Relaxed structures: In0.6875Al0.3125As0.4375P0.5625/In0.875Al0.125As on InP(110)

Each layer is strained to the substrate's lattice, and an alloy is one quasirandom cell.

Bulk In0.6875Al0.3125As0.4375P0.5625, strained in its (110) plane (5 Al, 7 As, 11 In and 9 P atoms), relaxed in r2SCAN+rVV10:
32
Lattice="8.3226 0 0 0 11.77 0 0 0 8.1955" pbc="T T T"
As 6.236 4.521 0.952
Al 4.2 5.958 1.038
As 2.092 10.294 1.029
As 2.084 4.643 1.069
Al 8.284 5.933 1.084
P 6.224 10.171 1.144
In 4.243 11.759 1.065
In 8.235 11.757 1.057
P 8.198 7.364 2.99
P 4.174 1.484 3.081
P 8.304 1.506 3.089
In 2.097 2.936 3.057
In 6.219 2.982 3.103
P 4.296 7.272 3.086
In 2.104 8.69 3.095
Al 6.225 8.743 3.06
P 6.235 10.148 5.004
As 2.189 4.558 5.089
Al 4.246 5.917 5.114
In 8.241 5.879 5.073
P 2.087 10.26 5.105
In 4.195 11.703 5.078
In 8.287 11.699 5.084
P 6.128 4.442 5.199
As 8.196 1.574 7.15
Al 6.22 3.061 7.138
In 2.151 8.748 7.136
As 4.281 1.546 7.162
In 2.091 3.02 7.195
P 4.187 7.202 7.16
In 6.188 8.794 7.183
As 8.316 7.296 7.258

A superlattice of the two layers (14 Al, 46 As, 50 In and 18 P atoms), relaxed in r2SCAN:
128
Lattice="8.3226 0 0 0 11.77 0 0 0 33.7729" pbc="T T T"
As 6.238 4.595 1.018
As 2.082 4.674 0.972
Al 8.284 5.998 1.015
P 6.232 10.096 1.029
As 2.08 10.272 1.046
In 4.245 11.697 0.961
Al 4.197 5.984 1.112
In 8.23 11.7 1.062
P 4.181 1.473 2.963
P 8.299 1.507 3.05
In 2.094 2.939 2.961
P 8.204 7.362 2.965
Al 6.229 8.735 3.01
In 6.219 2.982 3.097
P 4.292 7.282 3.132
In 2.103 8.681 3.103
P 6.237 10.161 4.939
As 2.195 4.531 5.03
In 8.246 5.856 5.036
In 4.195 11.722 5.003
Al 4.244 5.905 5.119
P 2.09 10.275 5.089
In 8.29 11.709 5.054
P 6.125 4.432 5.195
As 4.283 1.538 7.117
As 8.195 1.572 7.124
Al 6.22 3.054 7.125
P 4.185 7.207 7.138
In 2.15 8.755 7.116
In 6.191 8.797 7.121
In 2.093 3.013 7.156
As 8.318 7.292 7.212
As 6.236 4.519 9.128
As 2.086 4.637 9.229
Al 8.286 5.931 9.238
Al 4.2 5.955 9.193
As 2.091 10.296 9.209
In 4.244 11.762 9.231
In 8.233 11.758 9.226
P 6.224 10.169 9.283
P 8.197 7.353 11.146
In 2.098 2.942 11.236
P 4.295 7.27 11.222
Al 6.227 8.736 11.194
P 4.176 1.487 11.258
P 8.304 1.515 11.254
In 6.22 2.989 11.285
In 2.101 8.684 11.268
P 6.239 10.155 13.12
Al 4.244 5.918 13.237
In 8.243 5.875 13.239
In 8.288 11.693 13.235
As 2.19 4.555 13.286
P 2.085 10.268 13.269
In 4.197 11.695 13.256
P 6.125 4.441 13.395
P 4.176 7.266 15.204
As 8.202 1.556 15.297
Al 6.214 3.004 15.303
In 2.15 8.799 15.327
In 6.191 8.81 15.297
As 4.274 1.509 15.367
In 2.095 2.966 15.361
As 0.003 7.339 15.392
In 8.3 0.055 17.448
As 6.227 4.286 17.397
In 4.184 5.903 17.378
In 8.304 5.859 17.545
As 2.095 10.312 17.455
As 6.23 10.261 17.492
In 4.185 0.073 17.563
As 2.103 4.357 17.573
As 4.167 7.326 19.59
As 8.322 1.416 19.682
In 6.221 2.932 19.654
As 8.32 7.371 19.688
In 2.102 8.896 19.651
In 6.222 8.892 19.729
In 2.111 2.927 19.768
As 4.177 1.338 19.864
As 6.246 4.404 21.809
In 4.181 5.959 21.826
As 2.179 10.346 21.837
As 2.079 4.447 21.894
In 8.305 5.966 21.882
Al 4.181 11.738 21.91
In 8.299 11.749 21.868
As 6.141 10.263 21.993
As 4.158 1.361 23.934
As 0.001 1.452 24.018
In 6.216 2.948 23.975
In 2.106 2.955 24.025
As 4.262 7.414 24.015
As 8.22 7.451 24.036
In 2.096 8.866 23.996
Al 6.223 8.862 24.037
As 6.235 10.177 26.121
In 4.186 -0.001 26.182
As 2.09 4.395 26.204
As 6.228 4.36 26.177
In 4.177 5.941 26.191
In 8.302 5.935 26.195
As 2.08 10.275 26.184
In 8.292 11.762 26.174
As 8.312 1.406 28.371
In 2.106 2.921 28.382
In 6.217 2.926 28.364
As 4.162 7.336 28.405
As 8.32 7.373 28.394
In 2.097 8.89 28.385
In 6.223 8.895 28.43
As 4.176 1.316 28.466
As 2.078 4.422 30.525
As 6.242 4.4 30.506
As 2.178 10.358 30.548
In 4.177 5.946 30.62
In 8.304 5.95 30.578
Al 4.184 11.756 30.551
In 8.297 11.768 30.577
As 6.14 10.266 30.706
As 4.168 1.396 32.565
As 8.315 1.472 32.732
In 2.102 2.999 32.703
In 6.221 3 32.692
In 2.093 8.824 32.669
As 4.267 7.371 32.839
As 8.211 7.405 32.761
Al 6.222 8.854 32.766
